Relaxed structures from a DFT study of an ordered monolayer of the phosphonic acid C4H11O3P (R-PO(OH)2 → RPO3H* + ½ H2, R = butyl) on bare Ru(0001)

They can include metastable forms, forms that only their symmetry keeps from distorting, and reference structures, such as a clean host or a free molecule. Many lattices were held, and may come from another functional. Learned potentials proposed many of the starting structures, and made any amorphous part.

A slab (8 C, 20 H, 6 O, 2 P and 28 Ru atoms), relaxed in rev-vdW-DF2 with the first 14 atoms held:
64
Lattice="-9.4395 2.3357 0 0 -4.6713 0 0 0 36" pbc="T T F"
Ru -5.394 -3.114 1
Ru -2.697 -3.114 1
Ru 0 -3.114 1
Ru -6.742 -0.779 1
Ru -4.045 -0.779 1
Ru -1.349 -0.779 1
Ru -8.091 1.557 1
Ru -1.349 -3.893 3.126
Ru -8.091 -1.557 3.126
Ru -5.394 -1.557 3.126
Ru -2.697 -1.557 3.126
Ru 0 -1.557 3.126
Ru -6.742 0.779 3.126
Ru -4.045 0.779 3.126
Ru -5.397 -3.113 5.292
Ru -2.696 -3.119 5.276
Ru -9.437 -0.782 5.269
Ru -6.737 -0.783 5.283
Ru -4.048 -0.779 5.283
Ru -1.344 -0.781 5.267
Ru -8.089 1.553 5.273
Ru -1.312 -3.899 7.334
Ru -8.111 -1.566 7.331
Ru -2.684 -1.557 7.314
Ru 0 -1.56 7.287
Ru -6.763 0.768 7.335
Ru -4.044 0.781 7.33
Ru -5.391 -1.559 7.352
O -1.257 -3.75 9.492
O -2.716 -1.606 9.465
O -5.431 -1.444 9.536
O -6.994 0.636 9.542
O -3.813 0.761 9.636
H -7.716 -2.679 9.734
O -7.97 -1.689 9.655
H -3.601 -0.234 9.716
P -2.493 -3.024 9.993
P -6.694 -0.777 10.052
H -1.158 -1.138 11.627
C -2.448 -2.88 11.787
C -6.704 -0.739 11.861
H -5.419 1.001 11.979
H -0.326 -2.623 12.089
H -3.399 -2.4 12.081
H -7.662 -0.269 12.146
H -2.438 -3.887 12.238
H -6.74 -1.782 12.225
C -1.251 -2.043 12.258
H -4.592 -0.521 12.299
C -5.533 0.027 12.489
H -0.07 -4.565 13.544
C -1.369 -1.637 13.728
H -2.319 -1.089 13.869
C -5.729 0.239 13.994
H -4.458 -2.671 14.208
C -0.202 -0.772 14.198
H -6.673 0.788 14.151
H -8.7 0.992 14.175
H -1.448 -2.54 14.361
H -5.864 -0.742 14.488
H -3.632 0.474 14.571
C -4.592 1.007 14.665
H -0.345 -0.412 15.229
H -4.786 1.156 15.739

A slab (8 C, 20 H, 6 O, 2 P and 28 Ru atoms), relaxed in rev-vdW-DF2 with the first 14 atoms held:
64
Lattice="-9.4395 2.3357 0 0 -4.6713 0 0 0 36" pbc="T T F"
Ru -5.394 -3.114 1
Ru -2.697 -3.114 1
Ru 0 -3.114 1
Ru -6.742 -0.779 1
Ru -4.045 -0.779 1
Ru -1.349 -0.779 1
Ru -8.091 1.557 1
Ru -1.349 -3.893 3.126
Ru -8.091 -1.557 3.126
Ru -5.394 -1.557 3.126
Ru -2.697 -1.557 3.126
Ru 0 -1.557 3.126
Ru -6.742 0.779 3.126
Ru -4.045 0.779 3.126
Ru -5.392 -3.112 5.296
Ru -2.703 -3.119 5.279
Ru -9.437 -0.778 5.264
Ru -6.734 -0.782 5.284
Ru -4.047 -0.776 5.293
Ru -1.344 -0.782 5.264
Ru -8.09 1.553 5.267
Ru -1.315 -3.899 7.323
Ru -8.12 -1.565 7.326
Ru -2.669 -1.56 7.316
Ru -9.438 0.777 7.278
Ru -6.768 0.772 7.331
Ru -5.389 -1.551 7.361
Ru -4.046 0.785 7.357
O -2.403 -1.652 9.471
O -5.462 -1.424 9.53
O -7.038 0.654 9.518
O -3.975 0.926 9.519
O -1.443 -3.982 9.638
O -8.004 -1.677 9.623
H -7.734 -2.667 9.706
H -1.73 -0.299 9.697
P -2.725 -3.052 10.013
P -6.724 -0.757 10.03
C -2.707 -2.912 11.81
H -1.255 -1.294 11.765
C -6.801 -0.721 11.836
H -5.542 1.028 12.003
H -3.623 -2.353 12.069
H -7.778 -0.264 12.077
H -2.813 -3.921 12.242
H -0.585 -2.857 12.235
H -6.84 -1.766 12.196
H -4.715 -0.485 12.349
C -1.465 -2.201 12.362
C -5.666 0.053 12.508
H -0.197 -0.157 13.743
C -1.627 -1.802 13.829
H -2.538 -1.182 13.928
C -5.924 0.257 14.003
H -6.859 0.835 14.122
H -4.613 -2.696 14.302
H -1.807 -2.702 14.445
C -0.422 -1.037 14.369
H -8.966 0.657 14.378
H -6.111 -0.724 14.478
H -3.849 0.415 14.671
C -4.795 0.978 14.735
H -0.59 -0.686 15.399
H -5.029 1.114 15.802

A slab (8 C, 20 H, 6 O, 2 P and 28 Ru atoms), relaxed in rev-vdW-DF2 with the first 14 atoms held:
64
Lattice="-5.394 -4.6713 0 1.3485 -7.007 0 0 0 36" pbc="T T F"
Ru -4.045 -10.121 1
Ru -2.697 -7.786 1
Ru 0 -7.786 1
Ru -4.045 -5.45 1
Ru -1.348 -5.45 1
Ru -2.697 -3.114 1
Ru 0 -3.114 1
Ru -4.045 -8.564 3.126
Ru -1.348 -8.564 3.126
Ru -2.697 -6.228 3.126
Ru 0 -6.228 3.126
Ru -4.045 -3.893 3.126
Ru -1.348 -3.893 3.126
Ru 0 -1.557 3.126
Ru -4.048 -10.119 5.267
Ru -2.693 -7.796 5.289
Ru -0.001 -7.783 5.274
Ru -4.04 -5.455 5.279
Ru -1.341 -5.45 5.271
Ru -2.691 -3.11 5.276
Ru 0.001 -3.115 5.29
Ru -2.669 -6.241 7.324
Ru 0.002 -6.223 7.293
Ru -4.069 -3.887 7.306
Ru -1.336 -3.91 7.341
Ru -0.007 -1.534 7.334
Ru -4.073 -8.573 7.356
Ru -1.327 -8.554 7.354
O -4.135 -3.826 9.449
O -1.283 -8.7 9.52
O -4.135 -8.421 9.533
O -2.617 -6.299 9.503
O 0.236 -1.436 9.644
H -4.861 -5.115 9.681
H -1.881 -4.99 9.729
O -1.599 -3.997 9.676
P -3.872 -7.02 10.033
P -2.904 -3.093 10.018
H -3.884 -9.699 11.812
C -3.785 -6.964 11.845
C -3.105 -3.136 11.823
H -4.872 -4.396 11.881
H -3.395 -5.966 12.112
H -1.399 -9.176 12.217
H -3.009 -7.685 12.151
H -2.418 -3.902 12.224
H -0.467 -1.823 12.201
C -3.194 -10.425 12.272
H -0.107 -3.547 12.254
C 0.279 -2.557 12.558
C -3.335 -10.425 13.792
H 0.295 -7.024 13.836
H -0.068 -5.292 13.829
C 0.394 -2.476 14.084
H -3.002 -9.453 14.198
C 0.625 -6.049 14.227
H -3.992 -4.164 14.226
H -4.251 -7.877 14.434
H -4.6 -6.158 14.362
H -1.69 -1.974 14.526
H -1.34 -3.711 14.592
C -0.928 -2.715 14.815
H 0.516 -6.068 15.323
H -0.796 -2.647 15.906

A slab (4 C, 10 H, 3 O, 1 P and 16 Ru atoms), relaxed in rev-vdW-DF2 with the first 8 atoms held:
34
Lattice="-5.394 0 0 0 -4.6713 0 0 0 36" pbc="T T F"
Ru -2.697 -3.114 1
Ru 0 -3.114 1
Ru -4.045 -0.779 1
Ru -1.349 -0.779 1
Ru -4.045 -3.893 3.126
Ru -1.349 -3.893 3.126
Ru -2.697 -1.557 3.126
Ru 0 -1.557 3.126
Ru -5.391 -3.126 5.274
Ru -2.697 -3.117 5.272
Ru -4.044 -0.784 5.271
Ru -1.354 -0.781 5.27
Ru -4.016 -3.898 7.344
Ru -1.367 -3.899 7.34
Ru -2.697 -1.559 7.296
Ru -0.011 -1.568 7.321
O -3.975 -3.704 9.502
O -0.187 -1.653 9.501
O -1.126 -3.979 9.73
H -0.855 -0.299 9.773
P -5.234 -3.048 10.042
H -3.737 -1.192 11.553
C -5.09 -2.874 11.831
H -2.941 -2.705 11.986
H -0.605 -2.35 12.173
C -3.826 -2.082 12.206
H -5.091 -3.875 12.299
H -2.393 -0.021 13.375
C -3.824 -1.641 13.672
H -4.712 -1.009 13.859
H -1.672 -1.522 14.003
C -2.56 -0.873 14.057
H -3.939 -2.525 14.327
H -2.619 -0.479 15.084

A slab (4 C, 10 H, 3 O, 1 P and 16 Ru atoms), relaxed in rev-vdW-DF2 with the first 8 atoms held:
34
Lattice="-5.394 0 0 0 -4.6713 0 0 0 36" pbc="T T F"
Ru -2.697 -3.114 1
Ru 0 -3.114 1
Ru -4.045 -0.779 1
Ru -1.349 -0.779 1
Ru -4.045 -3.893 3.126
Ru -1.349 -3.893 3.126
Ru -2.697 -1.557 3.126
Ru 0 -1.557 3.126
Ru -5.389 -3.116 5.271
Ru -2.697 -3.12 5.271
Ru -4.047 -0.781 5.271
Ru -1.351 -0.788 5.274
Ru -4.047 -3.894 7.296
Ru -1.335 -3.902 7.328
Ru -5.377 -1.56 7.342
Ru -2.727 -1.562 7.337
O -1.177 -3.988 9.528
O -2.783 -1.366 9.471
H -0.514 -2.629 9.797
O -0.245 -1.637 9.761
P -1.539 -0.713 10.051
C -1.83 -0.578 11.827
H -2.766 -4.665 11.856
H -0.216 -3.81 12.115
H -2.084 -1.585 12.203
H -4.566 -1.378 12.471
C -0.75 -4.587 12.694
C -5.136 -0.9 13.287
H -1.249 -4.057 13.526
H -3.694 -4.023 13.837
H -0.291 -1.712 13.798
C -4.197 -0.224 14.287
H -3.417 -0.912 14.649
H -4.757 -4.531 15.164

A slab (4 C, 10 H, 3 O, 1 P and 16 Ru atoms), relaxed in rev-vdW-DF2 with the first 8 atoms held:
34
Lattice="2.697 4.6713 0 -2.697 4.6713 0 0 0 36" pbc="T T F"
Ru 0 1.557 1
Ru -1.348 3.893 1
Ru 1.348 3.893 1
Ru 0 6.228 1
Ru 0 3.114 3.126
Ru -1.349 5.45 3.126
Ru 1.348 5.45 3.126
Ru 0 7.786 3.126
Ru -0.001 1.557 5.273
Ru -1.354 3.894 5.283
Ru 1.358 3.895 5.27
Ru -0.004 6.225 5.276
Ru 0.015 3.133 7.312
Ru -1.361 5.446 7.347
Ru 1.346 5.448 7.288
Ru 0.006 7.766 7.344
O 0.139 7.65 9.529
O 0.013 3.296 9.576
O -1.477 5.348 9.567
H 0.293 2.373 9.836
P -1.456 3.891 10.03
C -1.368 3.844 11.836
H 0.618 4.713 11.874
H -1.121 2.804 12.119
H -0.678 5.863 12.199
H 0.315 8.715 12.225
C -0.343 4.831 12.411
C -0.119 4.642 13.913
H 1.826 5.63 13.99
H 0.265 3.621 14.098
H -1.089 4.702 14.441
H 0.454 6.696 14.37
C 0.845 5.673 14.496
H 1.017 5.51 15.571

A slab (4 C, 10 H, 3 O, 1 P and 16 Ru atoms), relaxed in rev-vdW-DF2 with the first 8 atoms held:
34
Lattice="-5.394 0 0 0 -4.6713 0 0 0 36" pbc="T T F"
Ru -2.697 -3.114 1
Ru 0 -3.114 1
Ru -4.045 -0.779 1
Ru -1.349 -0.779 1
Ru -4.045 -3.893 3.126
Ru -1.349 -3.893 3.126
Ru -2.697 -1.557 3.126
Ru 0 -1.557 3.126
Ru -5.389 -3.118 5.27
Ru -2.705 -3.12 5.267
Ru -4.047 -0.777 5.274
Ru -1.342 -0.793 5.282
Ru -4.053 -3.9 7.299
Ru -1.362 -3.902 7.318
Ru -2.714 -1.56 7.338
Ru -5.366 -1.57 7.354
O -1.547 -3.812 9.48
O -5.327 -1.774 9.536
O -2.473 -1.479 9.72
H -2.192 -0.488 9.757
P -1.204 -2.426 10.051
C -1.166 -2.701 11.836
H -4.528 -0.616 11.782
H -0.444 -3.525 11.96
H -2.165 -3.111 12.071
H -1.475 -0.694 12.608
H -4.103 -2.031 12.73
C -4.738 -1.126 12.74
C -0.814 -1.558 12.789
H -1.046 -1.899 13.817
H -3.318 -4.566 13.87
C -4.357 -0.256 13.939
H -5.011 -4.044 14.027
H -4.449 -0.823 14.88

A slab (4 C, 10 H, 3 O, 1 P and 20 Ru atoms), relaxed in rev-vdW-DF2 with the first 10 atoms held:
38
Lattice="-6.7425 -2.3357 0 0 -4.6713 0 0 0 36" pbc="T T F"
Ru -4.045 -5.45 1
Ru -5.394 -3.114 1
Ru -2.697 -3.114 1
Ru 0 -3.114 1
Ru -1.349 -0.779 1
Ru -5.394 -6.228 3.126
Ru -4.045 -3.893 3.126
Ru -1.349 -3.893 3.126
Ru -2.697 -1.557 3.126
Ru 0 -1.557 3.126
Ru -6.739 -5.457 5.279
Ru -4.042 -5.457 5.269
Ru -5.394 -3.121 5.278
Ru -2.697 -3.12 5.271
Ru -1.345 -0.782 5.278
Ru -4.009 -3.894 7.309
Ru -2.717 -1.559 7.308
Ru -0.01 -1.569 7.339
Ru -5.347 -6.237 7.358
Ru -1.389 -3.901 7.36
O -5.316 -6.056 9.508
O -0.158 -1.658 9.52
O -1.12 -3.978 9.731
H -0.854 -0.298 9.785
P -6.567 -5.392 10.065
H -3.739 -5.749 11.328
H -5.039 -3.609 11.651
C -6.447 -5.26 11.858
H -2.542 -3.684 12.093
H -0.629 -2.423 12.191
H -6.458 -6.276 12.288
C -3.923 -5.334 12.335
C -5.196 -4.485 12.309
H -1.802 -5.13 12.818
C -2.718 -4.519 12.79
H -4.078 -1.524 13.011
H -5.381 -4.087 13.324
H -2.87 -4.098 13.799

A slab (4 C, 10 H, 3 O, 1 P and 20 Ru atoms), relaxed in rev-vdW-DF2 with the first 10 atoms held:
38
Lattice="-6.7425 -2.3357 0 0 -4.6713 0 0 0 36" pbc="T T F"
Ru -4.045 -5.45 1
Ru -5.394 -3.114 1
Ru -2.697 -3.114 1
Ru 0 -3.114 1
Ru -1.349 -0.779 1
Ru -5.394 -6.228 3.126
Ru -4.045 -3.893 3.126
Ru -1.349 -3.893 3.126
Ru -2.697 -1.557 3.126
Ru 0 -1.557 3.126
Ru -4.049 -5.458 5.279
Ru -5.391 -3.119 5.281
Ru -2.697 -3.119 5.275
Ru 0.001 -3.121 5.271
Ru -1.343 -0.784 5.269
Ru -4.033 -3.908 7.334
Ru -1.322 -3.895 7.305
Ru -0.03 -1.559 7.311
Ru -5.441 -6.235 7.373
Ru -2.655 -1.568 7.35
O -3.848 -3.996 9.509
O -5.452 -6.038 9.562
H -3.176 -2.648 9.728
O -2.902 -1.657 9.656
P -4.172 -5.393 10.063
H -1.468 -1.261 11.58
H -2.674 -3.693 11.843
C -4.168 -5.272 11.864
H -5.086 -4.709 12.107
H -0.198 -3.924 12.293
H -4.3 -1.616 12.278
C -2.924 -4.581 12.451
C -1.688 -0.806 12.56
C -0.466 -4.693 13.035
H -6.334 -3.015 13.168
H -1.905 -1.636 13.257
H -3.18 -4.2 13.457
H -0.655 -4.192 13.999

A slab (4 C, 10 H, 3 O, 1 P and 20 Ru atoms), relaxed in rev-vdW-DF2 with the first 10 atoms held:
38
Lattice="-6.7425 -2.3357 0 0 -4.6713 0 0 0 36" pbc="T T F"
Ru -4.045 -5.45 1
Ru -5.394 -3.114 1
Ru -2.697 -3.114 1
Ru 0 -3.114 1
Ru -1.349 -0.779 1
Ru -5.394 -6.228 3.126
Ru -4.045 -3.893 3.126
Ru -1.349 -3.893 3.126
Ru -2.697 -1.557 3.126
Ru 0 -1.557 3.126
Ru -6.74 -5.453 5.281
Ru -4.046 -5.447 5.273
Ru -5.396 -3.117 5.272
Ru -2.693 -3.122 5.263
Ru -1.34 -0.784 5.282
Ru -5.364 -6.248 7.344
Ru -4.006 -3.9 7.315
Ru -1.397 -3.894 7.322
Ru -2.689 -1.553 7.318
Ru -0.024 -1.568 7.376
O -5.076 -1.855 9.417
O -0.039 -1.47 9.537
H -0.408 -2.911 10.185
P -6.18 -2.553 10.222
O -0.601 -3.848 10.535
H -3.564 -5.774 11.179
H -4.84 -3.969 11.52
C -5.516 -3.138 11.791
H -2.819 -2.54 11.863
C -3.427 -1.654 12.126
H -6.371 -3.58 12.333
H -1.758 -5.038 12.702
C -4.784 -2.114 12.67
H -5.437 -5.912 12.85
C -2.676 -5.461 13.139
H -3.294 -4.611 13.476
H -4.628 -2.579 13.661
H -2.402 -1.37 14.035

A slab (4 C, 10 H, 3 O, 1 P and 20 Ru atoms), relaxed in rev-vdW-DF2 with the first 10 atoms held:
38
Lattice="-6.7425 -2.3357 0 0 -4.6713 0 0 0 36" pbc="T T F"
Ru -4.045 -5.45 1
Ru -5.394 -3.114 1
Ru -2.697 -3.114 1
Ru 0 -3.114 1
Ru -1.349 -0.779 1
Ru -5.394 -6.228 3.126
Ru -4.045 -3.893 3.126
Ru -1.349 -3.893 3.126
Ru -2.697 -1.557 3.126
Ru 0 -1.557 3.126
Ru -6.741 -5.465 5.278
Ru -4.041 -5.457 5.268
Ru -5.39 -3.117 5.276
Ru -2.694 -3.122 5.274
Ru -1.349 -0.78 5.276
Ru -4.01 -3.893 7.31
Ru -2.723 -1.56 7.307
Ru -0.001 -1.566 7.316
Ru -5.351 -6.233 7.363
Ru -1.388 -3.91 7.382
O -5.385 -6.018 9.52
O -0.088 -1.634 9.516
O -1.204 -3.975 9.677
H -0.724 -0.882 9.791
P -6.701 -5.489 10.07
H -3.947 -5.928 11.433
H -5.138 -3.696 11.64
C -6.608 -5.288 11.86
H -2.64 -3.894 12.016
H -0.786 -2.417 12.154
H -6.669 -6.289 12.319
C -5.345 -4.542 12.321
C -4.107 -5.437 12.408
C -2.864 -4.641 12.793
H -1.981 -5.295 12.895
H -4.293 -1.568 13.146
H -5.542 -4.101 13.316
H -2.998 -4.114 13.754
